Relaxed surfaces of NaPb5Cs6Br18 (P-1)

Miller indices refer to the conventional cell with roughly a = 11.5 Å, b = 14.1 Å, c = 16.4 Å, alpha = 71.3°, beta = 87.6°, gamma = 67.6°. A slab's termination, or an adsorbate's site, needn't be the most stable one. Unless it was free, the lattice is the bulk crystal's, which may come from another functional.

A (01-1) slab (72 Br, 24 Cs, 4 Na and 20 Pb atoms), relaxed in r2SCAN+rVV10 with the first 77 atoms held:
120
Lattice="11.4584 0 0 5.5388 23.9755 0 0 0 35.7367" pbc="T T F"
Br 11.744 1.724 12.374
Br 5.011 11.135 12.65
Br 13.914 14.507 12.771
Cs 8.334 23.109 12.768
Cs 14.259 23.067 12.923
Br 8.236 8.648 13.002
Br 11.41 11.276 13.295
Pb 5.363 8.386 13.634
Br 5.78 20.724 13.619
Pb 11.09 8.443 13.71
Br 10.411 20.039 13.758
Br 10.807 5.482 13.979
Br 2.502 8.164 14.349
Br 8.242 2.298 14.567
Br 5.82 5.685 14.722
Cs 13.41 17.563 14.657
Cs 7.829 17.735 14.881
Pb 11.109 2.711 15.044
Br 10.348 15.092 14.969
Pb 5.408 2.81 15.182
Cs 8.368 11.852 15.213
Br 5.772 14.419 15.214
Br 2.51 3.247 15.53
Cs 2.779 11.89 15.491
Br 10.703 23.857 15.482
Br 13.777 21.161 15.948
Br 11.4 0.01 16.007
Br 5.839 9.455 16.421
Br 10.379 8.72 16.537
Na 5.15 21.075 16.479
Pb 10.879 21.075 16.479
Br 4.819 18.165 16.951
Br 7.981 20.989 17.011
Br 13.709 14.928 17.428
Cs 1.982 6.286 17.467
Br 11.054 18.293 17.477
Br 10.447 3.756 17.745
Cs 7.851 6.323 17.745
Pb 10.811 15.365 17.776
Pb 5.11 15.464 17.914
Br 5.871 3.083 17.989
Cs 8.39 0.44 18.077
Br 10.399 12.49 18.236
Cs 2.809 0.612 18.302
Br 7.977 15.877 18.392
Br 13.717 10.012 18.609
Br 5.412 12.693 18.979
Pb 5.129 9.732 19.248
Br 11.346 22.112 19.2
Pb 10.856 9.789 19.324
Br 15.977 21.427 19.339
Br 4.809 6.899 19.664
Br 7.983 9.527 19.956
Cs 7.498 19.083 20.036
Br 2.305 3.668 20.188
Cs 13.423 19.041 20.191
Br 11.208 7.04 20.308
Br 4.475 16.451 20.584
Na 5.147 4.125 20.653
Pb 10.876 4.125 20.653
Br 11.358 15.774 20.721
Br 10.544 1.21 20.997
Br 7.989 4.582 21.117
Cs 13.868 13.184 21.114
Cs 8.334 13.142 21.269
Br 7.849 22.699 21.349
Br 5.485 1.351 21.641
Br 11.314 10.798 21.966
Pb 16.435 22.436 21.981
Br 4.486 10.113 22.105
Pb 10.704 22.494 22.057
Br 10.421 19.532 22.326
Br 13.574 22.214 22.696
Br 7.856 16.348 22.913
Cs 7.485 7.638 23.003
Br 5.434 19.735 23.069
Cs 1.904 7.81 23.228
Br 5.057 18.377 8.294
Br 5.066 13.907 9.415
Cs 7.805 16.282 9.358
Cs 14.036 16.362 9.719
Br 8.183 20.005 10.267
Br 11.359 22.662 10.827
Pb 5.347 19.625 10.875
Pb 11.035 19.877 10.983
Br 5.001 7.097 11.139
Br 10.84 16.741 11.178
Br 13.909 19.542 11.612
Cs 7.796 4.888 11.909
Br 8.227 13.683 11.89
Br 5.546 17.075 12.095
Pb 5.363 13.93 12.205
Br 5.062 2.416 12.293
Cs 2.515 4.819 12.278
Na 11.055 14.089 12.416
Br 4.459 5.225 23.272
Pb 10.756 16.763 23.292
Cs 2.388 1.997 23.438
Pb 5.009 16.899 23.572
Br 11.245 4.492 23.72
Br 4.885 13.878 23.702
Cs 8.233 1.913 23.846
Br 13.582 17.188 23.892
Br 7.867 11.201 24.316
Br 10.912 14.042 24.537
Br 16.785 23.719 24.495
Na 10.72 11.095 24.706
Pb 4.955 11.012 24.961
Br 10.372 8.196 25.214
Br 13.529 11.067 25.269
Br 7.859 5.047 25.567
Br 5.156 8.322 25.734
Br 4.956 2.309 25.918
Pb 4.952 5.103 26.003
Cs 7.688 14.346 26.064
Pb 10.711 5.66 26.235
Cs 14.028 14.468 26.411
Br 5.295 16.912 26.368
Br 2.09 5.893 26.544
Br 5.235 12.245 27.474

A (100) slab (36 Br, 12 Cs, 2 Na and 10 Pb atoms), relaxed in r2SCAN+rVV10 with the first 23 atoms held:
60
Lattice="14.0996 0 0 5.1009 15.5308 0 0 0 26.5394" pbc="T T F"
Br 6.285 6.544 11.344
Br 11.415 3.381 11.451
Br 8.529 15.282 11.648
Br 13.477 6.989 12.001
Cs 4.661 3.138 12.055
Pb 11.808 9.477 12.402
Pb 9.282 1.554 12.468
Cs 13.947 0.014 12.861
Br 10.157 11.764 12.866
Br 15.147 3.423 13.312
Br 9.665 7.699 13.387
Br 12.269 15.448 13.541
Cs 16.519 8.185 13.577
Br 17.21 12.17 13.569
Br 8.112 3.836 13.934
Pb 7.047 6.574 14.191
Na 9.598 14.339 14.191
Br 5.983 9.311 14.448
Br 10.984 0.977 14.813
Cs 11.675 4.962 14.805
Br 6.927 13.23 14.842
Br 4.429 5.448 14.995
Br 13.047 9.724 15.07
Br 12.653 5.294 8.114
Br 9.068 12.587 8.634
Cs 14.174 8.374 8.813
Pb 7.424 14.804 9.119
Br 2.589 5.036 9.384
Na 4.401 7 9.452
Br 14.41 1.576 9.572
Br 10.732 9.121 9.722
Cs 9.506 5.742 9.939
Br 3.412 9.428 10.135
Br 7.618 2.217 10.199
Br 5.471 13.093 10.181
Pb 13.991 4.298 10.378
Cs 11.874 14.004 10.355
Pb 16.688 12.25 10.84
Br 15.627 14.943 10.839
Cs 7.473 10.27 11.166
Br 14.003 11.18 11.176
Br 3.98 1.436 15.491
Cs 14.169 13.143 15.57
Pb 2.176 3.614 15.86
Pb 4.913 11.51 16.13
Br 14.752 6.319 16.186
Cs 9.319 10.114 16.199
Br 10.66 13.411 16.707
Br 7.94 6.48 16.83
Br 16.644 10 16.796
Br 14.323 1.937 17.146
Cs 7.057 2.8 17.088
Br 17.829 13.827 17.239
Pb 13.864 8.578 17.515
Pb 11.39 1.006 17.62
Br 11.374 7.533 17.828
Br 10.518 3.592 17.928
Cs 7.546 14.609 17.98
Br 6.531 11.081 18.305
Br 14.001 15.464 18.26

A (10-1) slab (72 Br, 24 Cs, 4 Na and 20 Pb atoms), relaxed in r2SCAN+rVV10 with the first 79 atoms held:
120
Lattice="14.0996 0 0 -4.5019 17.7555 0 0 0 36.9508" pbc="T T F"
Br 1.826 4.701 12.801
Cs -0.375 13.168 12.91
Pb 6.707 0.232 13.044
Pb 11.526 9.106 13.146
Cs 9.146 5.024 13.406
Br 7.097 13.418 13.497
Br -3.318 14.995 13.919
Br 5.566 5.951 14.232
Br 3.875 15.742 14.187
Br 8.871 8.594 14.301
Pb -0.289 4.011 14.632
Br -1.488 6.682 14.59
Cs 2.29 7.838 14.594
Pb 4.512 12.938 14.676
Br 0.882 1.305 14.794
Cs 6.916 17.637 14.755
Br 0.062 17.132 14.888
Br 7.946 2.005 15.053
Br 5.115 10.074 15.181
Br -2.004 10.805 15.494
Cs 4.333 2.976 15.9
Br 1.812 12.503 15.871
Pb 6.745 7.82 16.201
Pb -2.556 16.698 16.201
Br 11.678 3.136 16.531
Cs 9.157 12.663 16.503
Br 1.395 4.835 16.908
Br 8.375 5.566 17.221
Br 5.544 13.635 17.35
Br 8.926 16.263 17.514
Br -1.491 14.335 17.608
Cs 2.072 15.759 17.647
Pb 8.978 2.702 17.726
Cs 11.201 7.802 17.808
Br 0.879 8.958 17.812
Pb -0.321 11.628 17.77
Br 4.619 7.046 18.101
Br 7.924 9.688 18.17
Br 5.114 17.653 18.215
Br 2.708 0.645 18.483
Br 6.393 2.221 18.906
Cs 4.344 10.616 18.996
Pb 1.964 6.534 19.256
Pb 6.783 15.408 19.358
Cs -0.235 2.472 19.492
Br -2.435 10.939 19.601
Br 1.381 12.545 20.004
Br 10.095 3.459 20.333
Br -0.762 6.075 20.282
Br 8.434 13.288 20.332
Br 2.997 4.24 20.626
Cs 6.651 5.402 20.733
Na 4.195 1.549 20.781
Na 8.994 10.426 20.781
Cs -2.764 15.451 20.829
Br 0.891 16.613 20.935
Br 9.553 7.565 21.229
Br 7.892 17.394 21.228
Br 4.649 14.778 21.28
Br 2.507 8.308 21.558
Br 6.323 9.914 21.96
Cs 8.624 0.626 22.07
Pb 11.204 5.445 22.204
Pb 1.924 14.319 22.306
Cs -0.457 10.237 22.566
Br 1.996 0.876 22.656
Br 5.681 2.452 23.079
Br 12.873 3.199 23.347
Br 10.063 11.165 23.391
Br -0.732 13.807 23.461
Br 3.008 11.895 23.75
Pb 13.511 0.396 23.835
Pb 4.208 9.225 23.792
Cs 6.786 13.051 23.754
Cs 1.815 5.094 23.915
Br 9.061 4.59 24.048
Br 5.379 6.518 23.954
Br -1.656 7.218 24.212
Br 9.612 15.287 24.341
Br 1.653 7.7 8.317
Br 0.326 2.355 9.441
Br 7.502 13.15 9.535
Pb 2.393 9.715 10.011
Pb 11.901 1.392 10.117
Cs -0.525 5.877 10.384
Cs 4.855 15.055 10.719
Br 10.456 7.421 11.034
Br 1.065 16.125 11.157
Br 9.017 0.845 11.321
Br 4.2 8.083 11.344
Br 8.335 16.917 11.442
Cs 7.145 10.303 11.594
Na 9.165 13.976 11.608
Cs 2.339 0.241 11.69
Na 4.393 5.218 11.784
Br 10.682 11.507 11.754
Br 0.307 9.306 11.882
Br 5.123 2.485 12.116
Br 3.389 12.086 12.074
Br 11.957 3.075 12.38
Br 2.722 16.133 24.549
Cs 8.716 8.197 24.817
Br 10.859 0.073 25.128
Pb 6.199 3.923 25.395
Pb -2.715 13.045 25.404
Br 1.988 8.489 25.499
Cs -0.334 17.594 25.592
Br 5.787 10.127 25.885
Br -1.258 10.703 26.215
Br 3.7 3.306 26.409
Br 7.572 1.78 26.716
Cs 10.999 3.422 26.703
Pb -0.797 7.569 26.886
Br 5.165 14.013 26.911
Cs 1.775 12.601 27.026
Pb 4.15 16.593 26.95
Br 0.081 4.945 27.097
Br -1.358 14.583 27.317
Br 10.695 6.959 27.68
Br 1.818 15.973 28.321

A (111) slab (72 Br, 24 Cs, 4 Na and 20 Pb atoms), relaxed in r2SCAN+rVV10 with the first 68 atoms held:
120
Lattice="14.2579 0 0 -4.7624 17.3061 0 0 0 34.966" pbc="T T F"
Br 10.681 4.401 12.408
Br 7.054 2.448 12.721
Br 8.382 12.275 12.658
Pb 2.367 6.294 12.837
Pb 7.115 14.947 12.837
Br 10.61 0.313 13.015
Br -2.32 10.14 12.952
Cs -0.29 2.318 13.217
Br 8.311 8.187 13.265
Br 1.69 9.118 13.347
Br -0.669 17.006 13.697
Cs 2.68 15.522 14.018
Br 9.484 16.06 14.206
Pb 9.481 2.659 14.444
Pb 0.016 11.313 14.396
Br 4.815 6.616 14.471
Cs 11.751 6.903 14.817
Br 0.792 5.491 15.195
Br -1.742 13.411 15.437
Br 5.961 14.328 15.491
Cs 4.898 3.139 15.669
Br 2.364 12.329 15.72
Br 8.341 4.968 15.814
Pb 7.13 7.735 15.924
Br 5.868 10.298 16.009
Pb -2.431 16.307 15.966
Br 11.804 2.927 16.128
Cs 9.09 12.31 16.24
Br 8.204 0.861 16.402
Br 1.678 1.745 16.461
Br -0.613 9.657 16.753
Cs 2.693 8.226 17.105
Br 9.571 8.771 17.193
Na -0.014 3.935 17.483
Na 4.734 12.588 17.483
Br -0.104 16.405 17.773
Cs 6.775 16.95 17.861
Br -4.177 15.519 18.213
Br 12.552 6.124 18.506
Br 6.026 7.009 18.564
Cs 0.378 12.866 18.726
Br 2.425 4.943 18.838
Pb 7.1 0.135 19.042
Pb -2.359 8.869 19
Br 3.599 14.878 18.957
Br 5.889 2.902 19.152
Br 7.103 12.847 19.246
Cs 9.332 4.731 19.297
Br 3.507 10.848 19.475
Br -3.049 11.765 19.529
Br 13.438 2.379 19.771
Cs 2.479 0.967 20.149
Br 9.415 1.254 20.495
Pb 4.749 5.21 20.522
Pb 9.452 13.863 20.57
Br -0.016 9.116 20.76
Cs 6.787 9.654 20.948
Br 10.136 8.17 21.269
Br 7.778 16.058 21.619
Cs 0.262 5.552 21.749
Br 1.157 16.989 21.701
Br 3.62 7.557 21.951
Br -2.47 15.036 22.014
Pb 11.863 1.576 22.13
Pb 2.353 10.229 22.13
Br 7.176 5.422 22.245
Br 1.086 12.901 22.308
Br 3.549 3.469 22.558
Br 9.307 4.264 8.432
Br 5.594 2.865 8.968
Cs 2.185 3.919 9.033
Na 9.209 17.124 9.076
Br 3.111 10.674 9.347
Br 11.022 11.689 9.45
Br 13.005 2.378 9.478
Br 7.296 9.566 9.641
Cs 9.388 1.044 9.791
Pb 11.623 4.996 9.774
Br 2.29 0.176 9.91
Br 10.803 7.774 9.904
Pb 2.741 13.349 9.86
Br 7.215 15.503 9.896
Cs -0.152 9.439 10.163
Br 3.719 6.973 10.367
Br 1.81 16.32 10.451
Cs 7.069 5.728 10.876
Pb 9.538 10.049 11.136
Pb 4.82 1.24 11.162
Br -0.049 5.874 11.242
Br 0.665 12.791 11.717
Br 4.581 13.412 11.94
Cs -2.596 14.297 11.854
Br 3.092 3.434 12.439
Cs 5.091 9.927 12.428
Cs 4.363 14.949 22.411
Br 11.122 4.446 22.518
Br 8.889 12.249 23.223
Cs -1.955 10.768 23.34
Br 4.887 11.491 23.586
Br 0.038 1.99 23.746
Pb 9.467 6.576 23.786
Pb -0.131 15.161 23.861
Cs 7.037 2.214 24.024
Br 7.524 8.683 24.583
Br 1.262 9.45 24.626
Br 10.464 1 24.805
Cs 9.792 15.809 24.799
Br 11.809 7.549 24.973
Br 3.582 0.241 25.085
Pb 2.602 3.086 25.216
Pb 7.115 11.554 25.24
Br 1.18 5.54 25.36
Cs 4.198 7.445 25.425
Br 2.33 15.682 25.361
Br -1.631 13.568 25.621
Br 8.786 4.916 25.935
Br 6.737 14.364 25.947
Cs 12.213 4.074 25.951
Br 4.937 4.089 26.339
Na 4.783 16.236 26.366

A (110) slab (72 Br, 24 Cs, 4 Na and 20 Pb atoms), relaxed in r2SCAN+rVV10 with the first 73 atoms held:
120
Lattice="14.2579 0 0 4.7338 15.6466 0 0 0 37.4136" pbc="T T F"
Pb 16.626 12.54 12.486
Pb 14.214 4.582 12.584
Br 4.809 14.127 12.892
Br 1.714 2.277 12.993
Br 2.292 6.384 13.049
Cs 12.189 13.637 13.145
Br 10.288 10.301 13.232
Br 8.269 1.507 13.494
Cs 9.206 6.574 13.526
Br 3.579 10.249 14.041
Pb 4.72 7.578 14.31
Pb 7.137 15.28 14.287
Br 5.848 4.841 14.553
Cs 14.394 8.691 15.011
Br 15.522 13.523 15.041
Cs 11.55 1.421 15.389
Br 13.59 4.753 15.467
Br 7.043 8.793 15.506
Br 7.791 12.777 15.519
Br 4.746 0.876 15.556
Pb 7.115 2.585 15.997
Na 9.482 10.409 15.997
Br 9.484 4.294 16.438
Br 0.641 0.418 16.528
Br 11.174 8.04 16.475
Br 11.922 12.024 16.488
Cs 2.681 3.75 16.606
Br 3.442 7.294 16.953
Cs 4.57 12.127 16.984
Br 8.382 0.33 17.441
Pb 11.828 5.538 17.707
Pb 14.245 13.24 17.684
Br 15.385 10.569 17.953
Br 5.961 3.664 18.5
Cs 9.758 14.243 18.469
Cs 6.775 7.181 18.85
Br 8.677 10.516 18.762
Br 16.672 14.434 18.945
Br 12.517 2.894 19.001
Br 14.155 6.69 19.102
Pb 14.275 0.588 19.41
Pb 16.597 8.278 19.508
Br 2.365 2.192 19.872
Cs 11.975 9.604 19.905
Br 6.424 13.846 19.87
Br 10.081 6.239 19.983
Br 4.654 10.041 20.013
Cs 9.09 2.485 20.301
Br 13.045 13.048 20.357
Br 3.6 6.164 20.962
Na 4.734 3.447 21.136
Pb 7.101 11.27 21.136
Br 5.869 0.73 21.311
Br 15.415 9.493 21.916
Cs 14.636 4.409 21.972
Br 13.646 0.656 22.29
Br 9.549 12.5 22.26
Br 7.104 4.702 22.401
Br 7.778 8.695 22.403
Cs 16.486 12.937 22.368
Pb 11.864 14.263 22.765
Pb 9.452 6.306 22.863
Br 9.572 0.204 23.171
Br 11.21 4 23.271
Br 11.789 8.107 23.328
Cs 7.427 15.36 23.423
Br 5.526 12.025 23.511
Br 3.507 3.23 23.773
Cs 4.444 8.298 23.804
Br 13.075 11.972 24.32
Pb 11.899 1.357 24.566
Pb 14.216 9.301 24.589
Br 15.345 6.564 24.832
Br 10.888 1.923 8.383
Br 13.315 8.918 8.419
Cs 14.415 12.597 8.62
Br 3.035 1.302 8.98
Br 4.385 5.207 9.042
Cs 11.487 5.327 9.041
Pb 9.371 14.72 9.121
Pb 6.804 6.47 9.217
Br 7.019 0.332 9.639
Br 11.054 12.082 9.684
Br 14.844 4.522 9.824
Br 9.39 8.249 9.857
Cs 16.418 8.031 9.998
Br 17.737 11.557 9.987
Cs 13.811 0.924 10.11
Br 8.107 4.509 10.671
Na 9.444 1.784 10.779
Pb 11.763 9.545 10.776
Br 15.38 14.779 11.211
Br 5.862 7.876 11.473
Cs 5.049 2.728 11.674
Br 14.269 10.804 11.947
Br 8.826 14.428 11.889
Br 11.737 3.16 12.205
Br 12.656 7.053 12.159
Cs 6.944 11.185 12.258
Br 10.639 15.109 25.338
Cs 9.725 10.672 25.415
Cs 7.022 2.832 25.59
Br 14.352 2.629 25.729
Br 16.562 10.566 25.681
Br 17.245 14.437 25.719
Br 8.897 6.651 26.026
Pb 2.473 4.112 26.183
Na 4.804 12.279 26.215
Cs 12.247 5.5 26.455
Br 5.092 5.883 26.466
Br 7.389 13.484 26.609
Br 6.371 9.664 26.707
Br 10.363 2.186 26.823
Br 12.818 9.025 27.018
Cs 13.996 14.06 27.116
Br 3.747 2.059 27.57
Pb 6.953 7.306 27.891
Pb 9.649 14.835 28.027
Br 10.991 12.418 28.337
Br 7.182 0.76 28.749
